Relaxed surfaces of Ba3Sn4Ge2 (P3m1)

Miller indices refer to the conventional cell with roughly a = 4.6 Å, c = 16.6 Å. A slab's termination, or an adsorbate's site, needn't be the most stable one. Unless it was free, the lattice is the bulk crystal's, which may come from another functional.

A (01-13) slab (12 Ba, 8 Ge and 16 Sn atoms), relaxed in r2SCAN with the first 18 atoms held:
36
Lattice="4.5525 0 0 -2.2763 20.4692 0 0 0 25.9853" pbc="T T F"
Sn 0 4.951 11.118
Sn 2.276 11.679 11.185
Sn 0 18.393 11.262
Ba 2.276 2.269 11.406
Ba 0 8.978 11.487
Ge 2.276 6.569 11.582
Ge 0 13.297 11.65
Ba 2.276 15.702 11.558
Sn 2.276 20.125 11.646
Sn 2.276 7.229 14.336
Sn 0 13.957 14.403
Sn 0 0.202 14.48
Ba 0 4.547 14.624
Ba 2.276 11.256 14.705
Ge 0 8.847 14.8
Ba 0 17.98 14.775
Sn 2.276 1.934 14.864
Ge 2.276 15.575 14.868
Sn 2.276 2.582 7.859
Sn 0 9.342 7.872
Sn 2.276 15.892 7.883
Ba 2.276 20.215 8.179
Ba 2.276 6.477 8.264
Ba 0 13.173 8.308
Sn 0 17.505 8.434
Ge 0 4.02 8.464
Ge 2.276 10.691 8.595
Sn 0 9.709 17.564
Sn 2.276 16.403 17.627
Sn 2.276 2.749 17.71
Ba 2.276 7.063 17.871
Ba 0 13.642 17.928
Ge 2.276 11.187 18.017
Ba 2.276 20.392 17.984
Ge 0 17.896 18.081
Sn 0 4.37 18.268

A (11-20) slab (15 Ba, 10 Ge and 20 Sn atoms), relaxed in r2SCAN:
45
Lattice="7.8852 0 0 0 16.706 0 0 0 24.905" pbc="T T F"
Sn 6.455 13.686 7.481
Sn 1.384 13.917 7.489
Ba 3.876 0.033 7.721
Sn 6.599 2.663 7.806
Sn 6.559 8.116 7.832
Ba 3.844 10.881 7.767
Ge 1.387 2.789 7.869
Ba 3.825 5.456 7.878
Ge 1.343 8.278 7.884
Ba 0.034 16.631 9.915
Ba 0.019 5.416 10.045
Ba 7.855 10.968 9.967
Sn 5.306 14.257 10.047
Sn 2.55 13.474 10.07
Sn 2.636 2.459 10.242
Ge 5.325 3.242 10.184
Ge 5.273 8.77 10.182
Sn 2.585 8.019 10.262
Sn 6.676 2.324 12.453
Ge 1.337 3.487 12.453
Ba 4.03 5.433 12.453
Sn 6.606 7.891 12.453
Ge 1.26 9.058 12.453
Ba 3.937 11.001 12.453
Sn 6.602 13.287 12.453
Sn 1.3 14.533 12.453
Ba 4.057 16.655 12.453
Sn 2.585 8.019 14.643
Sn 2.636 2.459 14.663
Ge 5.325 3.242 14.721
Ge 5.273 8.77 14.723
Sn 2.55 13.474 14.835
Ba 0.019 5.416 14.86
Ba 7.855 10.968 14.938
Sn 5.306 14.257 14.858
Ba 0.034 16.631 14.99
Ge 1.387 2.789 17.036
Ba 3.825 5.456 17.027
Ge 1.343 8.278 17.021
Sn 6.599 2.663 17.1
Sn 6.559 8.116 17.073
Ba 3.844 10.881 17.138
Ba 3.876 0.033 17.184
Sn 6.455 13.686 17.424
Sn 1.384 13.917 17.416

A (10-13) slab (12 Ba, 8 Ge and 16 Sn atoms), relaxed in r2SCAN with the first 18 atoms held:
36
Lattice="4.5525 0 0 2.2763 20.4692 0 0 0 27.2781" pbc="T T F"
Sn 4.553 7.762 11.118
Sn 2.276 1.048 11.195
Sn 2.276 14.789 11.262
Ba 4.553 4.311 11.895
Ba 2.276 11.347 12.046
Ba 4.553 18.056 11.965
Ge 4.553 1.147 12.875
Sn 2.276 7.975 12.879
Ge 4.553 14.888 12.943
Sn 2.276 5.484 14.336
Sn 2.276 19.239 14.412
Sn 4.553 12.511 14.48
Ba 2.276 2.033 15.113
Ba 2.276 15.778 15.183
Ba 4.553 9.069 15.264
Sn 4.553 5.697 16.097
Ge 4.553 19.338 16.093
Ge 2.276 12.61 16.16
Sn 2.276 10.867 7.969
Sn 4.553 3.681 8.095
Sn 4.553 17.44 8.162
Ba 2.276 6.737 8.675
Ba 4.553 13.861 8.739
Ba 2.276 20.466 8.727
Sn 4.553 10.169 9.511
Ge 2.276 3.35 9.662
Ge 2.276 17.088 9.732
Sn 4.553 17.074 17.64
Sn 4.553 3.314 17.708
Sn 2.276 10.323 17.693
Ba 4.553 13.411 18.42
Ba 2.276 20.067 18.404
Ba 2.276 6.678 18.513
Ge 2.276 16.343 18.923
Ge 4.553 9.643 19.019
Sn 2.276 2.605 19.237

A (01-12) slab (9 Ba, 6 Ge and 12 Sn atoms), relaxed in r2SCAN with the first 11 atoms held:
27
Lattice="4.5525 0 0 0 18.4734 0 0 0 26.3232" pbc="T T F"
Ba 2.276 6.582 11.292
Sn 0 9.294 11.465
Ge 2.276 10.807 12.205
Ba 0 13.191 12.533
Sn 2.276 15.893 12.711
Sn 0 17.531 13.391
Ba 2.276 1.673 13.61
Sn 0 4.364 13.793
Ge 2.276 5.876 14.532
Ba 0 8.265 14.858
Sn 2.276 10.977 15.031
Sn 2.276 7.702 7.656
Ge 0 8.693 8.831
Ba 2.276 11.309 8.945
Sn 0 14.015 8.93
Sn 2.276 15.503 9.748
Ba 0 18.197 9.969
Sn 2.276 2.625 10.22
Ge 0 3.933 11.054
Ge 0 12.324 16.001
Ba 2.276 14.961 16.083
Sn 0 17.792 16.377
Sn 2.276 0.907 17.093
Ba 0 3.627 17.26
Sn 2.276 6.275 17.45
Ge 0 7.674 18.145
Ba 2.276 9.961 18.237
